Relaxed point defects in Ti11Mo10Al59 (C2/m)

Each is one defect in a periodic cell, named by the atoms that it adds and removes. Nearby atoms may have rearranged, and its site needn't be the most stable one. Unless it was free, the lattice is the bulk crystal's, which may come from another functional.

One Mo vacancy (Al295Mo49Ti55), relaxed in r2SCAN:
399
Lattice="9.2933 0 0.0302 4.6467 -9.2847 0.0151 3.4935 0 -70.859" pbc="T T T"
Ti 12.803 -7.433 -70.808
Ti 8.12 -5.602 -70.821
Ti 12.767 -3.683 -70.806
Ti 8.156 -1.852 -70.823
Ti 12.778 0 -70.78
Al 5.409 -1.864 -69.959
Al 10.062 0 -69.987
Al 10.056 -7.421 -69.944
Al 14.713 -5.574 -69.931
Al 10.067 -3.711 -69.946
Al 12.005 -5.572 -69.079
Al 7.359 -3.713 -69.094
Al 7.411 0 -69.064
Al 7.305 -7.541 -68.961
Al 11.951 -1.744 -68.946
Al 9.299 -5.57 -68.166
Al 13.945 -3.715 -68.151
Al 4.73 0 -68.172
Al 13.943 -7.4 -68.103
Al 9.296 -1.885 -68.118
Mo 11.211 -7.423 -67.451
Mo 6.582 -5.552 -67.482
Mo 11.228 -3.733 -67.467
Mo 6.564 -1.862 -67.466
Al 13.098 -5.535 -66.36
Al 8.452 -3.75 -66.375
Al 8.315 0 -66.358
Al 8.476 -7.354 -66.346
Al 13.123 -1.931 -66.331
Al 15.162 -7.399 -65.559
Al 5.84 -3.733 -65.56
Al 10.515 -1.886 -65.574
Al 5.754 0 -65.562
Al 10.487 -5.552 -65.545
Mo 12.347 -7.43 -64.408
Mo 7.7 -5.578 -64.4
Mo 12.347 -3.706 -64.385
Mo 7.7 -1.855 -64.423
Mo 12.367 0 -64.426
Al 9.634 0 -63.857
Al 9.63 -7.413 -63.767
Al 14.264 -5.577 -63.755
Al 9.617 -3.708 -63.77
Al 4.983 -1.871 -63.782
Al 6.891 0 -62.857
Al 6.894 -7.434 -62.84
Al 11.543 -5.571 -62.826
Al 6.896 -3.714 -62.841
Al 11.541 -1.851 -62.825
Al 13.519 -7.445 -61.972
Al 8.868 -5.568 -61.967
Al 13.515 -3.717 -61.952
Al 8.873 -1.84 -61.987
Al 4.217 0 -61.995
Mo 10.814 -7.433 -61.099
Mo 6.17 -5.574 -61.106
Mo 10.817 -3.711 -61.091
Mo 6.168 -1.852 -61.114
Mo 10.811 0 -61.098
Al 8.119 -7.431 -60.216
Al 12.769 -5.579 -60.204
Al 8.123 -3.706 -60.219
Al 12.765 -1.854 -60.201
Al 8.118 0 -60.217
Al 5.457 -3.713 -59.36
Al 5.457 0 -59.359
Al 14.75 -7.429 -59.327
Al 10.104 -5.572 -59.345
Al 10.103 -1.856 -59.343
Al 12.016 -7.428 -58.388
Al 7.371 -5.57 -58.409
Al 12.017 -3.715 -58.394
Al 7.369 -1.856 -58.404
Al 12.016 0 -58.388
Mo 9.283 -7.428 -57.785
Mo 13.929 -5.571 -57.769
Mo 9.283 -3.714 -57.784
Mo 4.636 -1.857 -57.8
Mo 9.283 0 -57.785
Al 15.798 -7.426 -56.614
Al 11.152 -5.57 -56.63
Al 6.505 -3.715 -56.645
Al 11.152 -1.859 -56.629
Al 6.504 0 -56.644
Al 13.182 -7.428 -55.802
Al 8.536 -5.571 -55.818
Al 13.182 -3.714 -55.803
Al 8.536 -1.857 -55.817
Al 3.888 0 -55.832
Mo 10.4 -7.428 -54.723
Mo 5.753 -5.571 -54.737
Mo 10.4 -3.714 -54.722
Mo 5.753 -1.857 -54.738
Mo 10.4 0 -54.723
Al 7.665 -7.427 -54.051
Al 7.665 -3.714 -54.051
Al 7.665 0 -54.051
Al 12.312 -5.571 -54.036
Al 12.312 -1.857 -54.036
Al 14.267 -7.428 -53.079
Al 9.621 -5.571 -53.094
Al 4.974 -3.714 -53.109
Al 9.621 -1.857 -53.094
Al 4.974 0 -53.109
Al 11.571 -7.428 -52.224
Al 6.925 -5.571 -52.239
Al 11.571 -3.714 -52.224
Al 6.925 -1.857 -52.239
Al 11.572 0 -52.224
Ti 8.851 -7.428 -51.326
Ti 13.498 -5.571 -51.311
Ti 8.851 -3.714 -51.326
Ti 4.205 -1.857 -51.341
Ti 8.851 0 -51.326
Al 10.78 -5.571 -50.451
Al 6.134 -3.714 -50.466
Al 10.78 -1.857 -50.451
Al 6.134 0 -50.466
Al 15.427 -7.428 -50.436
Al 12.705 -7.428 -49.552
Al 8.058 -5.571 -49.567
Al 12.705 -3.714 -49.552
Al 8.058 -1.857 -49.567
Al 3.411 0 -49.582
Al 9.992 -7.428 -48.675
Al 5.345 -5.571 -48.69
Al 9.992 -3.714 -48.675
Al 5.345 -1.857 -48.69
Al 9.992 0 -48.675
Ti 7.271 -7.428 -47.808
Ti 11.918 -5.571 -47.793
Ti 7.271 -3.714 -47.808
Ti 11.918 -1.857 -47.793
Ti 7.271 0 -47.808
Al 13.847 -7.428 -46.897
Al 9.201 -5.571 -46.912
Al 4.554 -3.714 -46.927
Al 9.201 -1.857 -46.912
Al 4.554 0 -46.927
Al 11.131 -7.428 -46.019
Al 6.484 -5.571 -46.034
Al 11.131 -3.714 -46.019
Al 6.484 -1.857 -46.034
Al 11.131 0 -46.019
Al 3.767 -1.857 -45.155
Al 8.414 -7.428 -45.14
Al 13.061 -5.571 -45.125
Al 8.414 -3.714 -45.14
Al 8.414 0 -45.14
Ti 10.341 -5.571 -44.251
Ti 5.695 -3.714 -44.266
Ti 10.341 -1.857 -44.251
Ti 5.695 0 -44.266
Ti 14.988 -7.428 -44.236
Al 12.27 -7.428 -43.363
Al 7.623 -5.571 -43.378
Al 12.27 -3.714 -43.363
Al 7.623 -1.857 -43.378
Al 2.976 0 -43.393
Al 9.553 -7.428 -42.484
Al 4.906 -5.571 -42.499
Al 9.553 -3.714 -42.484
Al 4.906 -1.857 -42.499
Al 9.553 0 -42.484
Al 6.835 -7.428 -41.605
Al 11.482 -5.571 -41.59
Al 6.835 -3.714 -41.605
Al 11.482 -1.857 -41.59
Al 6.835 0 -41.605
Ti 13.41 -7.428 -40.7
Ti 8.763 -5.571 -40.716
Ti 4.116 -3.714 -40.731
Ti 8.763 -1.857 -40.716
Ti 4.116 0 -40.731
Al 10.69 -7.428 -39.828
Al 6.044 -5.571 -39.843
Al 10.69 -3.714 -39.828
Al 6.044 -1.857 -39.843
Al 10.69 0 -39.828
Al 3.327 -1.857 -38.964
Al 7.973 -7.428 -38.949
Al 12.62 -5.571 -38.934
Al 7.973 -3.714 -38.949
Al 7.973 0 -38.949
Al 9.904 -5.571 -38.055
Al 5.257 -3.714 -38.071
Al 9.904 -1.857 -38.055
Al 5.257 0 -38.071
Al 14.55 -7.428 -38.04
Ti 11.831 -7.428 -37.167
Ti 7.184 -5.571 -37.182
Ti 11.831 -3.714 -37.167
Ti 7.184 -1.857 -37.182
Ti 2.538 0 -37.197
Al 9.112 -7.428 -36.293
Al 13.759 -5.571 -36.278
Al 9.112 -3.714 -36.293
Al 4.466 -1.857 -36.308
Al 9.112 0 -36.293
Al 6.396 -7.428 -35.414
Al 11.042 -5.571 -35.399
Al 6.396 -3.714 -35.414
Al 11.042 -1.857 -35.399
Al 6.396 0 -35.414
Al 12.972 -7.428 -34.506
Al 8.325 -5.571 -34.521
Al 3.679 -3.714 -34.536
Al 8.325 -1.857 -34.521
Al 3.679 0 -34.536
Ti 10.253 -7.428 -33.632
Ti 5.607 -5.571 -33.647
Ti 10.253 -3.714 -33.632
Ti 5.607 -1.857 -33.647
Ti 10.253 0 -33.632
Al 7.534 -7.428 -32.758
Al 7.534 -3.714 -32.758
Al 2.888 -1.857 -32.773
Al 7.534 0 -32.758
Al 12.181 -5.571 -32.743
Al 9.464 -5.571 -31.865
Al 4.818 -3.714 -31.88
Al 9.464 -1.857 -31.865
Al 4.818 0 -31.88
Al 14.111 -7.428 -31.85
Al 11.394 -7.428 -30.971
Al 6.747 -5.571 -30.986
Al 11.394 -3.714 -30.971
Al 6.747 -1.857 -30.986
Al 2.101 0 -31.001
Ti 8.675 -7.428 -30.098
Ti 13.321 -5.571 -30.083
Ti 8.675 -3.714 -30.098
Ti 4.028 -1.857 -30.113
Ti 8.675 0 -30.098
Al 5.956 -7.428 -29.223
Al 10.603 -5.571 -29.208
Al 5.956 -3.714 -29.223
Al 10.603 -1.857 -29.208
Al 5.956 0 -29.223
Al 12.532 -7.428 -28.315
Al 7.885 -5.571 -28.33
Al 12.532 -3.714 -28.315
Al 7.885 -1.857 -28.33
Al 3.238 0 -28.345
Al 5.168 -5.571 -27.451
Al 5.168 -1.857 -27.451
Al 9.815 -7.428 -27.436
Al 9.815 -3.714 -27.436
Al 9.815 0 -27.436
Ti 7.096 -7.428 -26.563
Ti 7.096 -3.714 -26.563
Ti 2.45 -1.857 -26.578
Ti 7.096 0 -26.563
Ti 11.743 -5.571 -26.547
Al 13.67 -7.428 -25.659
Al 9.024 -5.571 -25.674
Al 4.377 -3.714 -25.689
Al 9.024 -1.857 -25.674
Al 4.377 0 -25.689
Al 10.953 -7.428 -24.779
Al 6.306 -5.571 -24.794
Al 10.953 -3.714 -24.779
Al 6.306 -1.857 -24.794
Al 1.66 0 -24.81
Al 8.237 -7.428 -23.902
Al 12.883 -5.571 -23.886
Al 8.237 -3.714 -23.902
Al 3.59 -1.857 -23.917
Al 8.237 0 -23.902
Ti 5.519 -7.428 -23.021
Ti 10.166 -5.571 -23.006
Ti 5.519 -3.714 -23.021
Ti 10.166 -1.857 -23.006
Ti 5.519 0 -23.021
Al 2.798 0 -22.154
Al 12.092 -7.428 -22.123
Al 7.445 -5.571 -22.139
Al 12.092 -3.714 -22.123
Al 7.445 -1.857 -22.139
Al 4.732 -5.571 -21.262
Al 4.732 -1.857 -21.262
Al 9.379 -7.428 -21.247
Al 9.379 -3.714 -21.247
Al 9.379 0 -21.247
Al 6.657 -7.428 -20.363
Al 6.657 -3.714 -20.363
Al 2.01 -1.857 -20.378
Al 6.657 0 -20.363
Al 11.303 -5.571 -20.348
Ti 13.232 -7.428 -19.473
Ti 8.586 -5.571 -19.488
Ti 3.939 -3.714 -19.503
Ti 8.586 -1.857 -19.488
Ti 3.939 0 -19.503
Al 10.512 -7.428 -18.575
Al 5.866 -5.571 -18.59
Al 10.512 -3.714 -18.575
Al 5.866 -1.857 -18.59
Al 1.219 0 -18.605
Al 7.817 -7.428 -17.72
Al 12.463 -5.571 -17.705
Al 7.817 -3.714 -17.72
Al 3.17 -1.857 -17.735
Al 7.817 0 -17.72
Al 5.126 -7.428 -16.778
Al 9.772 -5.571 -16.763
Al 5.126 -3.714 -16.778
Al 9.772 -1.857 -16.763
Al 5.126 0 -16.778
Mo 11.683 -7.428 -16.077
Mo 7.036 -5.571 -16.092
Mo 11.683 -3.714 -16.077
Mo 7.036 -1.857 -16.092
Mo 2.39 0 -16.107
Al 8.9 -7.428 -14.996
Al 4.254 -5.571 -15.011
Al 8.9 -3.714 -14.996
Al 4.254 -1.857 -15.012
Al 8.9 0 -14.996
Al 6.284 -7.428 -14.184
Al 10.931 -5.571 -14.169
Al 6.284 -3.714 -14.184
Al 1.637 -1.857 -14.199
Al 6.284 0 -14.184
Mo 3.505 0 -13.05
Mo 12.798 -7.428 -13.02
Mo 8.152 -5.571 -13.035
Mo 3.505 -3.714 -13.05
Mo 8.152 -1.857 -13.035
Al 10.065 -7.428 -12.406
Al 5.418 -5.571 -12.421
Al 10.065 -3.714 -12.406
Al 5.418 -1.857 -12.421
Al 0.771 0 -12.436
Al 7.334 -7.428 -11.471
Al 11.98 -5.571 -11.455
Al 7.333 -3.714 -11.47
Al 2.687 -1.857 -11.486
Al 7.334 0 -11.47
Al 4.668 -7.428 -10.612
Al 9.314 -5.571 -10.597
Al 4.668 -3.714 -10.612
Al 9.314 -1.857 -10.597
Al 4.668 0 -10.612
Mo 11.264 -7.428 -9.709
Mo 6.618 -5.571 -9.725
Mo 11.264 -3.714 -9.71
Mo 6.617 -1.857 -9.725
Mo 1.971 0 -9.741
Al 3.92 -5.57 -8.854
Al 3.92 -1.857 -8.854
Al 8.567 -7.428 -8.839
Al 8.566 -3.714 -8.839
Al 8.566 0 -8.839
Al 5.9 -7.428 -7.982
Al 10.546 -5.571 -7.966
Al 5.899 -3.714 -7.981
Al 10.547 -1.857 -7.966
Al 5.9 0 -7.98
Al 12.463 -7.427 -7.015
Al 7.815 -5.571 -7.03
Al 3.169 -3.713 -7.045
Al 7.817 -1.858 -7.03
Al 3.169 0 -7.047
Mo 9.73 -7.427 -6.398
Mo 5.083 -5.571 -6.416
Mo 9.73 -3.714 -6.401
Mo 5.083 -1.858 -6.413
Mo 0.435 0 -6.432
Al 6.948 -7.43 -5.267
Al 11.598 -5.567 -5.251
Al 6.951 -3.717 -5.266
Al 2.301 -1.855 -5.282
Al 6.952 0 -5.267
Al 4.333 -7.429 -4.454
Al 4.334 -3.717 -4.456
Al 4.334 0 -4.459
Al 8.981 -5.567 -4.441
Al 8.98 -1.856 -4.439
Mo 6.199 -5.576 -3.352
Mo 6.197 -1.862 -3.361
Mo 1.551 0 -3.368
Mo 10.843 -7.423 -3.346
Mo 10.845 -3.709 -3.337
Al 8.106 -7.432 -2.677
Al 3.461 -5.57 -2.69
Al 8.108 -3.714 -2.675
Al 3.46 -1.853 -2.692
Al 8.104 0 -2.671
Al 5.412 -7.439 -1.724
Al 10.059 -5.564 -1.714
Al 5.412 -3.721 -1.729
Al 10.059 -1.846 -1.709
Al 5.425 0 -1.734
Al 7.365 -5.57 -0.862
Al 2.718 -3.715 -0.877
Al 7.363 -1.863 -0.864
Al 2.722 0 -0.867
Al 12.01 -7.422 -0.849
